Relaxed structures: Pnma SrIn2O4(100) on P63/mmc WSe2(0001)

1 cell of SrIn2O4(100) on 4 of WSe2(0001), with [010] along [11-20]; the film is strained by +0.8% and −0.8% in the plane and +0.2% along its normal. The learned potential PET-MAD placed the film on the substrate, for up to three pairs of terminations. DFT then relaxed up to 6 Å on each side of the interface, with the rest of the substrate held and the rest of the film rigid, and the same atoms of each slab alone.

The interface (16 In, 32 O, 32 Se, 8 Sr and 16 W atoms), relaxed in r2SCAN+rVV10:
104
Lattice="3.2993 0 0 0 11.4292 0 0 0 60.48" pbc="T T F"
Se 1.656 0.946 7.84
Se 0.006 3.803 7.84
Se 1.656 6.66 7.84
Se 0.006 9.518 7.84
W 0.004 1.898 9.503
W 1.653 4.755 9.503
W 0.004 7.613 9.503
W 1.653 10.47 9.503
Se 1.653 0.945 11.164
Se 0.004 3.803 11.164
Se 1.653 6.66 11.164
Se 0.004 9.517 11.164
Se 0 1.905 14.48
Se 1.65 4.762 14.48
Se 0 7.619 14.48
Se 1.65 10.477 14.48
W 1.65 0.952 16.146
W 0 3.81 16.146
W 1.65 6.667 16.146
W 0 9.524 16.146
Se 0 1.905 17.812
Se 1.65 4.762 17.812
Se 0 7.619 17.812
Se 1.65 10.477 17.812
Se 1.65 0.952 21.021
Se 0 3.81 21.021
Se 1.65 6.667 21.021
Se 0 9.524 21.021
W 0 1.905 22.688
W 1.65 4.762 22.688
W 0 7.619 22.688
W 1.65 10.477 22.688
Se 1.65 0.952 24.354
Se 0 3.81 24.354
Se 1.65 6.667 24.354
Se 0 9.524 24.354
Se 1.645 2.862 27.601
Se 3.296 5.751 27.608
Se 1.646 8.581 27.644
Se 3.296 11.408 27.614
W 3.295 1.879 29.255
W 1.646 4.795 29.257
W 3.296 7.634 29.308
W 1.646 10.487 29.302
Se 1.645 2.873 30.867
Se 3.295 0.002 30.975
Se 3.296 5.718 30.953
Se 1.646 8.588 30.986
Sr 3.29 2.685 33.583
O 1.64 0.903 33.796
O 1.639 4.396 34.371
O 3.289 9.378 34.915
In 3.289 0.025 34.998
In 3.288 5.748 35.055
O 1.639 6.896 35.572
O 3.289 2.105 35.965
In 1.639 8.959 36.211
O 1.639 11.127 36.498
In 1.639 3.28 36.616
O 3.288 4.73 36.934
O 3.288 8.31 37.722
Sr 3.288 0.465 38.213
Sr 1.638 6.349 38.163
O 1.638 2.572 38.628
O 1.639 10.447 39.438
O 3.288 5.35 39.838
In 3.288 8.992 39.835
In 3.287 3.22 39.943
O 1.638 7.723 40.413
O 3.288 1.251 40.85
In 1.639 5.754 41.321
O 1.638 3.626 41.427
In 1.639 11.412 41.428
O 3.287 9.957 41.826
O 3.288 6.374 42.67
Sr 1.638 8.458 43.041
Sr 3.287 2.744 43.147
O 1.639 0.66 43.518
O 1.638 4.244 44.363
In 3.288 5.699 44.76
O 3.288 9.341 44.763
In 3.289 0.042 44.867
O 1.639 6.968 45.34
O 3.288 2.011 45.775
In 1.638 8.937 46.247
In 1.638 3.279 46.354
O 1.639 11.065 46.35
O 3.289 4.734 46.751
O 3.288 8.302 47.566
Sr 3.288 0.638 48.032
Sr 1.64 6.18 47.987
O 1.638 2.604 48.448
O 1.639 10.442 49.275
In 3.289 8.996 49.582
O 3.291 5.445 49.696
In 3.291 3.26 49.963
O 1.64 7.844 50.257
O 3.288 1.173 50.59
In 1.639 0.043 51.159
O 1.64 3.675 51.229
In 1.641 5.744 51.213
O 3.29 10.144 51.916
O 3.291 6.675 52.393
Sr 1.644 8.387 52.653

The strained slab of Pnma SrIn2O4(100) alone (16 In, 32 O and 8 Sr atoms), relaxed in r2SCAN+rVV10:
56
Lattice="3.2993 0 0 0 11.4292 0 0 0 33.6" pbc="T T F"
Sr 3.286 2.701 7.242
O 1.636 0.98 7.495
O 1.635 4.443 7.992
In 3.285 0.064 8.695
In 3.285 5.777 8.75
O 3.285 9.418 8.658
O 1.635 6.916 9.293
O 3.285 2.153 9.628
In 1.636 8.994 9.934
O 1.636 11.179 10.204
In 1.635 3.297 10.312
O 3.285 4.746 10.62
O 3.284 8.332 11.437
Sr 3.285 0.486 11.922
Sr 1.634 6.368 11.868
O 1.634 2.595 12.324
O 1.635 10.468 13.144
O 3.284 5.37 13.544
In 3.284 9.012 13.541
In 3.283 3.24 13.649
O 1.634 7.743 14.119
O 3.284 1.271 14.556
In 1.635 5.775 15.027
In 1.635 0.004 15.134
O 1.634 3.646 15.133
O 3.283 9.977 15.532
O 3.284 6.395 16.376
Sr 1.634 8.478 16.747
Sr 3.283 2.764 16.853
O 1.635 0.68 17.224
O 1.634 4.264 18.069
In 3.284 5.72 18.466
O 3.284 9.361 18.469
In 3.285 0.062 18.573
O 1.635 6.988 19.046
O 3.284 2.031 19.481
In 1.634 8.957 19.953
In 1.634 3.299 20.06
O 1.635 11.086 20.056
O 3.285 4.755 20.457
O 3.284 8.322 21.272
Sr 3.284 0.658 21.738
Sr 1.636 6.2 21.693
O 1.634 2.624 22.154
O 1.635 10.462 22.981
In 3.285 9.017 23.288
O 3.287 5.465 23.402
In 3.287 3.28 23.669
O 1.636 7.864 23.963
O 3.284 1.193 24.296
In 1.635 0.063 24.865
O 1.636 3.695 24.935
In 1.637 5.764 24.919
O 3.286 10.165 25.622
O 3.287 6.695 26.099
Sr 1.64 8.407 26.359

The interface (16 In, 32 O, 32 Se, 8 Sr and 16 W atoms), relaxed in r2SCAN+rVV10:
104
Lattice="3.2993 0 0 0 11.4292 0 0 0 57.6" pbc="T T F"
Se 1.656 0.946 6.627
Se 0.006 3.803 6.627
Se 1.656 6.66 6.627
Se 0.006 9.518 6.627
W 0.004 1.898 8.29
W 1.653 4.755 8.29
W 0.004 7.613 8.29
W 1.653 10.47 8.29
Se 1.653 0.945 9.95
Se 0.004 3.803 9.95
Se 1.653 6.66 9.95
Se 0.004 9.517 9.95
Se 0 1.905 13.266
Se 1.65 4.762 13.266
Se 0 7.619 13.266
Se 1.65 10.477 13.266
W 1.65 0.952 14.933
W 0 3.81 14.933
W 1.65 6.667 14.933
W 0 9.524 14.933
Se 0 1.905 16.599
Se 1.65 4.762 16.599
Se 0 7.619 16.599
Se 1.65 10.477 16.599
Se 1.65 0.952 19.808
Se 0 3.81 19.808
Se 1.65 6.667 19.808
Se 0 9.524 19.808
W 0 1.905 21.474
W 1.65 4.762 21.474
W 0 7.619 21.474
W 1.65 10.477 21.474
Se 1.65 0.952 23.141
Se 0 3.81 23.141
Se 1.65 6.667 23.141
Se 0 9.524 23.141
Se 3.289 1.897 26.44
Se 1.64 4.784 26.402
Se 3.289 7.631 26.432
Se 1.64 10.486 26.445
W 1.64 0.958 28.117
W 3.289 3.831 28.065
W 1.64 6.673 28.099
W 3.29 9.524 28.103
Se 1.64 4.781 29.736
Se 3.289 1.941 29.771
Se 3.289 7.604 29.778
Se 1.64 10.475 29.775
O 3.277 5.24 32.296
Sr 1.627 3.631 32.65
Sr 3.276 9.255 32.801
O 1.626 11.107 33.111
O 1.627 7.714 33.756
O 3.276 2.53 34.209
In 3.276 6.168 34.162
In 3.276 0.414 34.373
O 1.627 4.928 34.899
O 3.276 9.863 35.3
In 1.627 2.95 35.749
In 1.627 8.591 35.837
O 1.627 0.837 35.856
O 3.276 7.141 36.16
O 3.276 3.571 37.08
Sr 1.627 5.65 37.428
Sr 3.277 11.358 37.559
O 1.626 9.273 37.914
O 1.628 1.428 38.759
In 3.277 2.883 39.156
O 3.276 6.525 39.159
In 3.275 8.655 39.263
O 1.627 4.152 39.734
O 3.277 10.624 40.17
In 1.627 6.121 40.642
In 1.627 0.463 40.749
O 1.626 8.249 40.748
O 3.276 1.918 41.147
O 3.276 5.501 41.991
Sr 1.626 3.418 42.362
Sr 3.276 9.131 42.468
O 1.628 11.215 42.839
O 1.626 7.631 43.683
O 3.277 2.534 44.083
In 3.276 6.176 44.081
In 3.278 0.404 44.187
O 1.627 4.907 44.66
O 3.276 9.864 45.095
In 1.627 2.938 45.568
O 1.628 0.81 45.671
In 1.627 8.596 45.675
O 3.277 7.137 46.027
O 3.277 3.604 46.907
Sr 1.628 5.629 47.145
Sr 3.276 11.345 47.375
O 1.627 9.258 47.792
O 1.627 1.528 48.511
O 3.277 6.527 48.877
In 3.277 2.898 49.052
In 3.276 8.727 49.274
O 1.626 4.226 49.539
O 3.275 10.718 49.918
In 1.627 6.129 50.188
In 1.627 0.567 50.484
O 1.626 8.088 50.605
O 3.277 1.811 50.936

The strained slab of Pnma SrIn2O4(100) alone (16 In, 32 O and 8 Sr atoms), relaxed in r2SCAN+rVV10:
56
Lattice="3.2993 0 0 0 11.4292 0 0 0 32" pbc="T T F"
O 3.275 5.311 6.7
Sr 1.625 3.754 6.941
Sr 3.275 9.202 7.212
O 1.625 11.047 7.426
O 1.625 7.712 8.167
O 3.275 2.529 8.495
In 3.275 6.165 8.574
In 3.275 0.412 8.686
O 1.625 4.924 9.284
O 3.275 9.867 9.656
In 1.626 2.94 10.06
O 1.626 0.831 10.171
In 1.625 8.591 10.217
O 3.275 7.14 10.554
O 3.275 3.535 11.421
Sr 1.625 5.623 11.793
Sr 3.275 11.368 11.897
O 1.624 9.269 12.269
O 1.626 1.423 13.114
In 3.275 2.879 13.511
O 3.275 6.521 13.514
In 3.274 8.651 13.619
O 1.625 4.148 14.089
O 3.275 10.62 14.525
In 1.626 6.116 14.997
In 1.625 0.458 15.104
O 1.625 8.245 15.103
O 3.274 1.914 15.502
O 3.275 5.497 16.346
Sr 1.625 3.413 16.718
Sr 3.274 9.127 16.823
O 1.626 11.211 17.194
O 1.625 7.627 18.039
O 3.275 2.53 18.439
In 3.275 6.171 18.436
In 3.276 0.4 18.543
O 1.626 4.903 19.016
O 3.275 9.86 19.451
In 1.625 2.934 19.923
O 1.626 0.806 20.026
In 1.625 8.592 20.03
O 3.275 7.133 20.382
O 3.275 3.599 21.262
Sr 1.626 5.625 21.5
Sr 3.275 11.341 21.731
O 1.625 9.253 22.148
O 1.625 1.523 22.866
O 3.275 6.523 23.233
In 3.275 2.894 23.408
In 3.275 8.722 23.629
O 1.625 4.221 23.895
O 3.274 10.714 24.273
In 1.626 6.125 24.543
In 1.626 0.563 24.84
O 1.624 8.084 24.96
O 3.276 1.807 25.292

The strained slab of Pnma SrIn2O4(100) alone (16 In, 32 O and 8 Sr atoms), relaxed in r2SCAN+rVV10:
56
Lattice="3.2993 0 0 0 11.4292 0 0 0 32" pbc="T T F"
O 3.181 0.578 6.721
O 1.532 6.859 7.044
In 1.531 10.763 7.168
In 1.532 4.903 7.477
O 3.181 9.483 7.724
O 1.532 2.993 8.099
In 3.182 7.498 8.373
In 3.181 1.671 8.596
O 3.182 5.299 8.773
O 1.532 0.297 9.137
O 1.532 8.032 9.849
Sr 3.181 10.111 10.272
Sr 1.531 4.402 10.51
O 3.181 2.379 10.736
O 3.18 5.909 11.619
In 1.53 7.366 11.974
O 1.531 11.007 11.976
In 1.532 1.708 12.08
O 3.181 8.634 12.554
O 1.53 3.677 12.989
In 3.18 10.603 13.461
O 3.181 1.303 13.564
In 3.18 4.945 13.568
O 1.531 6.401 13.965
O 1.531 9.983 14.809
Sr 3.181 7.9 15.18
Sr 1.532 2.184 15.285
O 3.179 4.268 15.655
O 3.181 0.685 16.5
O 1.53 7.016 16.9
In 1.531 10.658 16.897
In 1.529 4.886 17.005
O 3.18 9.389 17.475
O 1.531 2.918 17.912
In 3.181 7.421 18.383
In 3.18 1.65 18.49
O 3.179 5.292 18.489
O 1.53 0.194 18.888
O 1.53 8.041 19.732
Sr 3.18 10.124 20.103
Sr 1.529 4.41 20.209
O 3.182 2.307 20.571
O 3.179 5.921 21.45
In 1.53 7.367 21.793
O 1.532 11.037 21.823
In 1.534 1.719 21.939
O 3.181 8.645 22.335
O 1.53 3.707 22.703
In 3.18 10.619 23.313
In 3.18 4.938 23.427
O 3.181 1.305 23.504
O 1.531 6.492 23.832
O 1.531 9.817 24.562
Sr 3.184 7.989 24.807
Sr 1.53 2.523 25.083
O 3.18 4.073 25.291
